Relaxed point defects in CuBSe2 (I-42d)

Each is one defect in a periodic cell, named by the atoms that it adds and removes. Nearby atoms may have rearranged, and its site needn't be the most stable one. Unless it was free, the lattice is the bulk crystal's, which may come from another functional.

V in place of one B atom (B11Cu12Se24V, charge +2), relaxed in r2SCAN:
48
Lattice="-7.9308 2.6436 -4.8357 -2.6436 7.9308 4.8357 2.6436 7.9308 -4.8357" pbc="T T T"
Cu -5.329 7.934 -7.292
Se -3.843 9.438 -6.189
Se -6.818 11.753 -6.169
Se -6.602 6.355 -6.041
B -5.288 5.265 -4.855
V -5.329 10.582 -4.85
Cu -2.719 7.909 -4.803
Cu -7.913 18.477 -4.837
Se -1.171 9.298 -3.69
Se -6.332 3.926 -3.65
Se -4.237 6.577 -3.612
Se 1.035 6.656 -3.63
Se -6.351 14.562 -3.607
Se -6.429 9.064 -3.501
Se -4.154 12.039 -3.502
B -5.173 2.625 -2.533
B -0.138 7.96 -2.505
Cu -7.923 5.254 -2.44
Cu -2.63 5.295 -2.435
Cu -7.933 10.576 -2.424
Cu -2.677 10.588 -2.359
Cu -2.641 15.86 -2.405
B -5.304 7.781 -2.312
B -5.281 13.33 -2.329
Se -1.31 1.549 -1.206
Se -3.938 3.719 -1.241
Se -1.338 6.852 -1.213
Se -9.218 8.988 -1.203
Se -3.976 8.956 -1.205
Se -6.582 12.154 -1.218
Se -1.335 12.176 -1.201
Se -3.963 14.369 -1.15
Se -6.604 6.737 -1.125
Cu -5.23 10.593 -0.052
B -2.649 2.634 -0.041
Cu -0.052 5.251 -0.025
B -7.905 7.915 0.001
B -2.646 7.924 -0.003
Cu -0.037 10.659 0.045
B -2.659 13.246 0.011
Cu -5.173 5.237 0.056
Se -6.767 9.243 1.138
Se -1.578 3.943 1.211
Se -3.689 6.618 1.249
Se -1.58 9.26 1.211
Se -3.714 11.898 1.207
B -2.623 5.278 2.417
B -2.649 10.575 2.417

V in place of one B atom (B11Cu12Se24V, atomic moments summing to 1.8 μB), loosely relaxed in r2SCAN:
48
Lattice="-7.9308 2.6436 -4.8357 -2.6436 7.9308 4.8357 2.6436 7.9308 -4.8357" pbc="T T T"
Cu -5.287 10.559 -9.657
Cu -5.333 7.923 -7.311
Se -3.79 9.389 -6.286
Se -6.841 11.797 -6.199
Se -6.606 6.371 -6.046
B -5.285 5.286 -4.855
V -5.312 10.549 -4.865
Cu -2.73 7.933 -4.809
Cu -2.535 13.166 -4.777
B -5.259 15.819 -4.841
Se -6.314 3.93 -3.665
Se -1.197 9.301 -3.687
Se -4.239 6.592 -3.607
Se 1.022 6.663 -3.619
Se -6.348 14.537 -3.624
Se -6.489 9.038 -3.43
Se -4.12 12.057 -3.446
B -5.162 2.589 -2.557
Cu -7.921 5.239 -2.47
B -0.134 8.001 -2.5
Cu -2.637 5.303 -2.428
Cu -7.937 10.58 -2.362
B 0.012 13.199 -2.407
B -5.339 7.79 -2.313
Cu -2.678 10.58 -2.345
B -5.25 13.329 -2.333
Se -3.94 3.714 -1.253
Se -1.321 1.561 -1.206
Se -1.327 6.853 -1.216
Se -3.966 8.939 -1.199
Se -9.245 8.972 -1.168
Se -6.584 12.184 -1.212
Se -1.341 12.176 -1.185
Se -6.611 6.703 -1.127
Se -3.968 14.391 -1.129
Cu -5.196 10.623 -0.071
B -2.669 2.639 -0.031
Cu -0.043 5.247 -0.013
B -2.636 7.914 0.003
Cu -0.061 10.652 0.037
B -2.656 13.264 0.007
Se -6.733 9.239 1.089
Se -1.589 3.952 1.197
Se -3.682 6.604 1.241
Se -1.567 9.248 1.229
Se -3.703 11.915 1.217
Cu -5.276 7.923 2.419
B -2.643 10.573 2.416

V in place of one B atom (B11Cu12Se24V, charge -2, atomic moments summing to 3 μB), relaxed in r2SCAN:
48
Lattice="-7.9308 2.6436 -4.8357 -2.6436 7.9308 4.8357 2.6436 7.9308 -4.8357" pbc="T T T"
Cu -5.344 7.895 -7.356
Se -3.878 9.447 -6.364
Se -6.789 11.714 -6.218
Se -6.603 6.366 -6.062
B -5.278 5.283 -4.861
B -0.059 10.578 -4.859
Cu -2.825 8.033 -4.847
Cu -7.913 13.214 -4.823
B -5.253 15.797 -4.849
Cu -7.924 18.483 -4.82
V -5.256 10.571 -4.74
Se -6.309 3.941 -3.673
Se -1.228 9.304 -3.688
Se -4.238 6.6 -3.618
Se 1.014 6.661 -3.617
Se -6.319 14.514 -3.623
Se -6.54 9.004 -3.415
Se -4.046 12.113 -3.376
B -5.181 2.558 -2.566
Cu -7.935 5.223 -2.488
B -0.139 8.026 -2.5
Cu -2.644 5.3 -2.427
Cu -7.873 10.632 -2.377
B 0.002 13.198 -2.396
Cu -2.646 15.866 -2.406
B -5.409 7.774 -2.344
Cu -2.683 10.556 -2.313
B -5.185 13.357 -2.317
Se -3.955 3.708 -1.257
Se -1.324 1.569 -1.189
Se -1.33 6.849 -1.206
Se -3.975 8.902 -1.201
Se -9.237 8.975 -1.174
Se -6.562 12.215 -1.208
Se -6.627 6.669 -1.137
Se -1.309 12.162 -1.138
Se -3.98 14.445 -1.075
Cu -5.187 10.62 -0.095
Cu -0.039 5.221 -0.022
Cu -5.173 5.251 0.047
B -2.636 7.906 0.008
B -2.645 13.278 -0.001
Se -6.724 9.231 1.068
Se -1.617 3.956 1.192
Se -1.556 9.252 1.226
Se -3.706 11.914 1.205
Se -3.694 6.614 1.259
B -2.639 10.568 2.405

V in place of one B atom (B11Cu12Se24V, charge -4, atomic moments summing to 3 μB), loosely relaxed in r2SCAN:
48
Lattice="-7.9308 2.6436 -4.8357 -2.6436 7.9308 4.8357 2.6436 7.9308 -4.8357" pbc="T T T"
Cu -5.364 8.017 -7.287
Se -6.704 11.837 -6.536
Se -3.889 9.475 -6.216
Se -6.496 6.316 -6.131
Cu -7.7 13.18 -4.964
B -5.228 5.237 -4.858
Cu -7.899 7.646 -4.785
Cu -2.802 7.93 -4.836
V -5.627 10.547 -4.814
B -0.29 10.501 -4.693
Cu -2.587 13.144 -4.656
Se -6.329 3.923 -3.71
Se 0.996 6.698 -3.656
Se -4.158 6.479 -3.571
Se -6.347 14.579 -3.628
Se -1.45 9.304 -3.523
Se -6.458 8.848 -3.364
Se -4.192 11.981 -3.419
Cu -7.873 5.489 -2.746
Cu -7.737 10.65 -2.567
B -5.247 2.58 -2.509
B -0.18 8.034 -2.525
Cu -2.554 5.151 -2.375
B -0.056 13.257 -2.38
B -5.194 13.352 -2.366
B -5.326 7.646 -2.268
Cu -2.811 10.634 -2.104
Se -4.036 3.706 -1.186
Se -1.262 6.785 -1.173
Se -9.231 9.048 -1.202
Se -6.524 12.181 -1.219
Se -1.38 1.828 -1.113
Se -6.645 6.637 -1.073
Se -3.996 8.808 -1.114
Se -1.294 12.201 -1.101
Se -3.954 14.437 -1.147
Cu -5.154 10.622 -0.058
B -2.59 7.83 0.023
B -7.899 7.927 -0.01
B -2.659 13.285 0.008
Se -1.379 9.245 1.027
Se -6.742 9.268 1.132
Se -1.813 4.03 1.177
Se -3.578 11.867 1.195
Se -3.749 6.665 1.303
B -2.36 10.529 2.185
Cu -5.197 8.095 2.561
Cu -2.741 8.02 4.71

V in place of one B atom (B11Cu12Se24V, charge -3, atomic moments summing to 3.5 μB), loosely relaxed in r2SCAN:
48
Lattice="-7.9308 2.6436 -4.8357 -2.6436 7.9308 4.8357 2.6436 7.9308 -4.8357" pbc="T T T"
Cu -5.361 7.981 -7.296
Se -6.816 11.884 -6.404
Se -3.889 9.479 -6.258
Se -6.576 6.355 -6.069
Cu -7.847 7.947 -4.903
Cu -2.785 7.96 -4.883
B -0.071 10.609 -4.864
B -5.257 5.273 -4.85
V -5.634 10.512 -4.826
Cu -7.899 13.176 -4.803
B -5.252 15.784 -4.841
Cu -2.56 13.08 -4.665
Se -6.309 3.938 -3.678
Se -1.277 9.333 -3.731
Se -4.206 6.56 -3.595
Se 0.994 6.682 -3.626
Se -6.346 14.533 -3.607
Se -4.173 11.953 -3.417
Se -6.484 8.912 -3.286
Cu -7.883 5.361 -2.599
B -0.169 8.081 -2.551
B -5.217 2.559 -2.531
Cu -7.803 10.662 -2.46
Cu -2.596 5.307 -2.418
B 0.017 13.216 -2.394
B -5.19 13.309 -2.362
B -5.336 7.686 -2.258
Cu -2.659 10.605 -2.277
Se -3.953 3.742 -1.268
Se -1.339 1.596 -1.184
Se -1.299 6.876 -1.214
Se -3.945 8.885 -1.163
Se -9.218 8.995 -1.182
Se -6.544 12.192 -1.191
Se -1.292 12.175 -1.128
Se -3.96 14.39 -1.132
Se -6.598 6.613 -1.05
Cu -5.184 10.591 -0.076
B -2.611 7.886 0.022
B -2.646 13.268 0.002
Cu -0.009 15.837 -0.002
Se -1.612 4.039 1.13
Se -6.748 9.236 1.101
Se -1.541 9.234 1.244
Se -3.698 11.909 1.221
Se -3.701 6.605 1.264
Cu -5.274 7.946 2.429
B -2.637 10.561 2.398

V in place of one B atom (B11Cu12Se24V, charge -1, atomic moments summing to 2.5 μB), relaxed in r2SCAN:
48
Lattice="-7.9308 2.6436 -4.8357 -2.6436 7.9308 4.8357 2.6436 7.9308 -4.8357" pbc="T T T"
Cu -5.275 10.557 -9.647
Cu -5.319 7.924 -7.327
Se -3.875 9.472 -6.282
Se -6.778 11.722 -6.192
Se -6.592 6.358 -6.077
B -5.278 5.278 -4.867
B -0.05 10.563 -4.852
Cu -2.803 8.008 -4.834
B -5.259 15.815 -4.842
V -5.296 10.573 -4.667
Se -6.309 3.941 -3.667
Se -1.21 9.293 -3.675
Se -4.24 6.591 -3.62
Se 1.02 6.662 -3.613
Se -6.334 14.533 -3.624
Se -6.568 8.938 -3.484
Se -4.015 12.148 -3.424
B -5.188 2.573 -2.539
Cu -7.935 5.234 -2.477
B -0.125 8.014 -2.484
Cu -2.642 5.297 -2.424
Cu -7.864 10.588 -2.403
B 0.01 13.205 -2.4
Cu -2.647 15.863 -2.398
B -5.39 7.771 -2.344
Cu -2.689 10.568 -2.328
B -5.198 13.356 -2.336
Se -3.943 3.703 -1.254
Se -1.319 1.565 -1.194
Se -1.338 6.859 -1.219
Se -3.987 8.918 -1.21
Se -9.23 8.985 -1.176
Se -6.56 12.196 -1.231
Se -1.319 12.174 -1.155
Se -6.624 6.685 -1.129
Se -3.983 14.428 -1.08
Cu -0.105 5.175 -0.087
Cu -5.202 10.615 -0.082
Cu -5.131 5.286 0.019
B -2.636 7.918 0.004
Cu -0.005 10.591 0.005
B -2.65 13.275 0.007
Se -6.742 9.238 1.096
Se -1.617 3.939 1.2
Se -1.554 9.249 1.217
Se -3.707 11.908 1.206
Se -3.682 6.626 1.258
B -2.639 10.563 2.401

V in place of one B atom (B11Cu12Se24V, charge +1, atomic moments summing to 0.9 μB), loosely relaxed in r2SCAN:
48
Lattice="-7.9308 2.6436 -4.8357 -2.6436 7.9308 4.8357 2.6436 7.9308 -4.8357" pbc="T T T"
Cu -5.325 7.954 -7.288
Se -3.79 9.418 -6.247
Se -6.83 11.771 -6.188
Se -6.605 6.365 -6.049
B -5.294 5.279 -4.854
V -5.324 10.538 -4.853
Cu -2.731 7.913 -4.792
Cu -2.527 13.162 -4.778
B -5.263 15.832 -4.838
Cu -7.924 18.484 -4.828
Se -6.323 3.925 -3.66
Se -1.179 9.3 -3.696
Se -4.252 6.583 -3.602
Se 1.032 6.663 -3.621
Se -6.359 14.555 -3.614
Se -4.147 12.057 -3.473
Se -6.476 9.046 -3.436
B -5.157 2.606 -2.553
Cu -7.921 5.239 -2.459
B -0.134 7.985 -2.502
Cu -2.633 5.3 -2.44
Cu -7.94 10.586 -2.374
Cu -2.678 10.584 -2.359
Cu -2.636 15.858 -2.413
B -5.332 7.782 -2.303
B -5.272 13.329 -2.327
Se -3.932 3.719 -1.252
Se -1.314 1.558 -1.208
Se -1.332 6.85 -1.221
Se -3.968 8.944 -1.208
Se -9.242 8.976 -1.18
Se -6.587 12.174 -1.209
Se -1.338 12.179 -1.201
Se -6.612 6.707 -1.116
Se -3.964 14.381 -1.135
Cu -5.205 10.609 -0.069
B -2.654 2.639 -0.04
Cu -0.046 5.255 -0.021
B -2.635 7.916 -0.002
Cu -0.048 10.662 0.038
B -2.656 13.252 0.013
Se -6.742 9.241 1.099
Se -1.576 3.946 1.205
Se -3.687 6.614 1.242
Se -1.57 9.253 1.217
Se -3.708 11.907 1.209
B -2.626 5.275 2.416
B -2.646 10.572 2.413
